Relaxed crystal structures

Tl3(CO3)F (P63/m), relaxed in r2SCAN:
{"group": "P6_3/m", "cell": {"a": 7.516, "c": 6.011}, "sites": [["Tl", "6h", 0.3367, 0.0848, 0.25], ["C", "2c", "1/3", "2/3", 0.25], ["O", "6h", 0.1732, 0.6879, 0.25], ["F", "2b", 0, 0, 0]]}

Tl3WO3F3 (R3), relaxed in r2SCAN:
{"group": "R3", "cell": {"a": 6.489, "c": 15.194}, "sites": [["W", "3a", 0, 0, 0.02], ["O", "9b", 0.0647, 0.2729, 0.071], ["F", "9b", 0.2459, 0.2021, -0.0766], ["Tl", "3a", 0, 0, 0.5105], ["Tl", "3a", 0, 0, 0.2729], ["Tl", "3a", 0, 0, 0.7672]]}

Tl2TeO3 (Cm), relaxed in r2SCAN:
{"group": "Cm", "cell": {"a": 6.606, "b": 12.8, "c": 3.983, "beta": 131.49}, "sites": [["Te", "2a", 0, 0, 0], ["Tl", "4b", 0.0141, 0.3416, -0.0113], ["O", "2a", 0.6225, 0, 0.6691], ["O", "4b", 0.0045, 0.1138, 0.7076]]}

Tl3(TeO3)F (R3m), relaxed in r2SCAN:
{"group": "R3m", "cell": {"a": 8.042, "c": 9.114}, "sites": [["Te", "3a", 0, 0, 0], ["O", "9b", 0.2362, 0.1181, 0.098], ["Tl", "9b", 0.661, 0.8305, 0.3052], ["F", "3a", 0, 0, 0.4233]]}

Tl3(TeO3)F (R3), relaxed in r2SCAN:
{"group": "R3", "cell": {"a": 8.023, "c": 9.425}, "sites": [["Te", "3a", 0, 0, 0], ["O", "9b", 0.209, 0.2039, 0.0922], ["Tl", "9b", 0.6613, 0.8275, 0.319], ["F", "3a", 0, 0, 0.4066]]}

Tl3SbO3 (P63), relaxed in r2SCAN:
{"group": "P6_3", "cell": {"a": 10.389, "c": 3.846}, "sites": [["Sb", "2b", "2/3", "1/3", 0.25], ["O", "6c", 0.6074, 0.141, 0.0262], ["Tl", "6c", 0.3322, -0.0149, 0.0304]]}

TlTeO2F (Cm), relaxed in r2SCAN:
{"group": "Cm", "cell": {"a": 6.645, "b": 6.594, "c": 4.668, "beta": 99.63}, "sites": [["Tl", "2a", 0, 0, 0], ["Te", "2a", 0.4879, 0, 0.6017], ["O", "4b", 0.1669, 0.2875, 0.6843], ["F", "2a", 0.4964, 0, 0.1733]]}

Tl2WO3F2 (Pmm2), relaxed in r2SCAN:
{"group": "Pmm2", "cell": {"a": 3.782, "b": 6.418, "c": 6.553}, "sites": [["Tl", "1a", 0, 0, 0], ["Tl", "1b", 0, 0.5, 0.464], ["W", "1c", 0.5, 0, 0.4942], ["O", "1a", 0, 0, 0.4402], ["O", "2h", 0.5, 0.2134, 0.6623], ["F", "2h", 0.5, 0.2044, 0.2441]]}

Tl2VO2F3 (Cm), relaxed in r2SCAN:
{"group": "Cm", "cell": {"a": 9.144, "b": 8.465, "c": 3.881, "beta": 92.07}, "sites": [["Tl", "4b", 0, 0.2361, 0], ["V", "2a", 0.2615, 0, 0.491], ["O", "2a", 0.2388, 0, 0.0659], ["O", "2a", 0.4397, 0, 0.5593], ["F", "2a", 0.037, 0, 0.5485], ["F", "4b", 0.2353, 0.2167, 0.5639]]}

TlTeO2F (Cm), relaxed in LDA:
{"group": "Cm", "cell": {"a": 6.082, "b": 6.005, "c": 4.71, "beta": 97.54}, "sites": [["Tl", "2a", 0, 0, 0], ["Te", "2a", 0.4842, 0, 0.5738], ["O", "4b", 0.1901, 0.2679, 0.6444], ["F", "2a", 0.4663, 0, -0.0041]]}
